Relaxed crystal structures

Nd2Ir (Pnma), relaxed in r2SCAN:
{"group": "Pnma", "cell": {"a": 7.353, "b": 4.837, "c": 8.991}, "sites": [["Nd", "4c", 0.001, 0.25, 0.1611], ["Nd", "4c", 0.1383, 0.25, 0.5901], ["Ir", "4c", 0.2434, 0.25, 0.921]]}

Co2Ir (Cm), relaxed in r2SCAN:
{"group": "Cm", "cell": {"a": 9.403, "b": 2.639, "c": 6.079, "beta": 104.44}, "sites": [["Co", "2a", 0, 0, 0], ["Co", "2a", 0.0551, 0, 0.6109], ["Co", "2a", 0.3378, 0, 0.6696], ["Co", "2a", 0.6666, 0, 0.3483], ["Ir", "2a", 0.3896, 0, 0.283], ["Ir", "2a", 0.7177, 0, 0.9381]]}

IrCu2 (C2/m), relaxed in r2SCAN:
{"group": "C2/m", "cell": {"a": 8.701, "b": 2.693, "c": 7.067, "beta": 114.48}, "sites": [["Ir", "4i", 0.1607, 0, 0.0721], ["Cu", "4i", 0.1708, 0, 0.5882], ["Cu", "4i", 0.4929, 0, 0.7261]]}

IrCu2 (P-3m1), relaxed in r2SCAN:
{"group": "P-3m1", "cell": {"a": 2.638, "c": 6.289}, "sites": [["Ir", "1a", 0, 0, 0], ["Cu", "2d", "1/3", "2/3", 0.342]]}

IrSn2 (Fm-3m), relaxed in r2SCAN:
{"group": "Fm-3m", "cell": {"a": 6.37}, "sites": [["Ir", "4a", 0, 0, 0], ["Sn", "8c", 0.25, 0.25, 0.25]]}

IrB2 (Pmmn), relaxed in r2SCAN:
{"group": "Pmmn", "origin": 2, "cell": {"a": 3.142, "b": 4.527, "c": 4.017}, "sites": [["Ir", "2a", 0.25, 0.25, 0.1653], ["B", "4e", 0.25, 0.0509, 0.6511]]}

Ni2Ir (Cmcm), relaxed in r2SCAN:
{"group": "Cmcm", "cell": {"a": 3.614, "b": 10.931, "c": 3.616}, "sites": [["Ni", "4c", 0, 0.0851, 0.25], ["Ni", "4c", 0, 0.752, 0.25], ["Ir", "4c", 0, 0.4137, 0.25]]}

Co2Ir (Cmcm), relaxed in r2SCAN:
{"group": "Cmcm", "cell": {"a": 7.838, "b": 4.446, "c": 4.171}, "sites": [["Ir", "4c", 0, 0.3228, 0.25], ["Co", "8g", 0.3296, 0.3324, 0.25]]}
